Computed properties of V2SnSb (Pmma)

V2SnSb was built from VSn (P6/mmm; itself a constructed crystal) by making a 2 + 2 superlattice of Sn and Sb (11-20) planes.

How was it computed?
We optimised the atoms and lattice with plane-wave r2SCAN in VASP, keeping the symmetry. We then ran r2SCAN-L (VASP) on the result. For comparison we relaxed it with PBEsol (GPAW) and the machine-learned potential SevenNet-l3i5.

Computing times, on virtual CPUs of a shared Intel Xeon server
Method | k-points | One run
r2SCAN (VASP) | 7×3×3 | not given
r2SCAN (GPAW) | 7×3×3 | 13 min on 8 CPUs
PBEsol (GPAW) | 7×3×3 | 6.8 min on 8 CPUs
r2SCAN-L (VASP) | 7×3×3 | not given
SevenNet-l3i5 | n/a | 1.3 s on 1 CPU
PBEsol+DMFT (w2dynamics) | 8×4×4 | not given
One run is the wall time to compute the 24-atom cell from scratch, at fixed geometry with those k-points, plus any analysis of its bands, orbitals and charges, which differs between methods. DMFT's k-points and times are for primitive cells, which can have fewer atoms, and one run covers its bands and all the iterations of its loop.

r2SCAN-L is an orbital-free form of r2SCAN, which takes the density's Laplacian in place of the kinetic energy density. The density of states is a broadened average over interpolated bands, and can be 20% or more from the value at the Fermi level itself.

Where are the atoms?
data_V2SnSb
_symmetry_space_group_name_H-M 'Pmma'
_symmetry_Int_Tables_number 51
_cell_length_a 9.447
_cell_length_b 4.554
_cell_length_c 10.888
_cell_angle_alpha 90
_cell_angle_beta 90
_cell_angle_gamma 90
loop_
_atom_site_label
_atom_site_fract_x
_atom_site_fract_y
_atom_site_fract_z
V1 0 0 0
V2 0 0 0.5
V3 0.0006 0 0.2487
V4 0.75 0 0.1226
V5 0.25 0 0.3726
Sb1 0.25 0 0.1262
Sn1 0.25 0 0.6237
Sb2 0.5814 0.5 0.1303
Sn2 0.0855 0.5 0.3804

What does the calculation predict?
Property | Method and value
Formation energy (eV/atom) | r2SCAN gives −0.138, PBEsol gives −0.154, SevenNet-l3i5 gives −0.129
Volume per atom (Å³) | r2SCAN gives 19.52, PBEsol gives 19.06, SevenNet-l3i5 gives 19.68
Bulk modulus (GPa) | SevenNet-l3i5 gives 119
Density of states within 0.4 eV of E_F (states/eV per atom) | r2SCAN gives 0.65, PBEsol gives 0.74, r2SCAN-L gives 0.72

It has no band gap in r2SCAN, and the states at the Fermi level are mainly V d. Dynamical mean-field theory (PBEsol+DMFT in w2dynamics; U = 4.9 eV and J = 0.64 eV on V d; a static U of 2 eV on Sb p) describes the paramagnet at 600 K. Such results depend on U and J, and some true Mott insulators stay metals. The paramagnet is a Fermi liquid. It has a mass enhancement of 1.4 and no large unscreened d moment.

What is known of its stability?
At 0 K, SevenNet-l3i5 finds no imaginary vibration in a supercell of 48 atoms.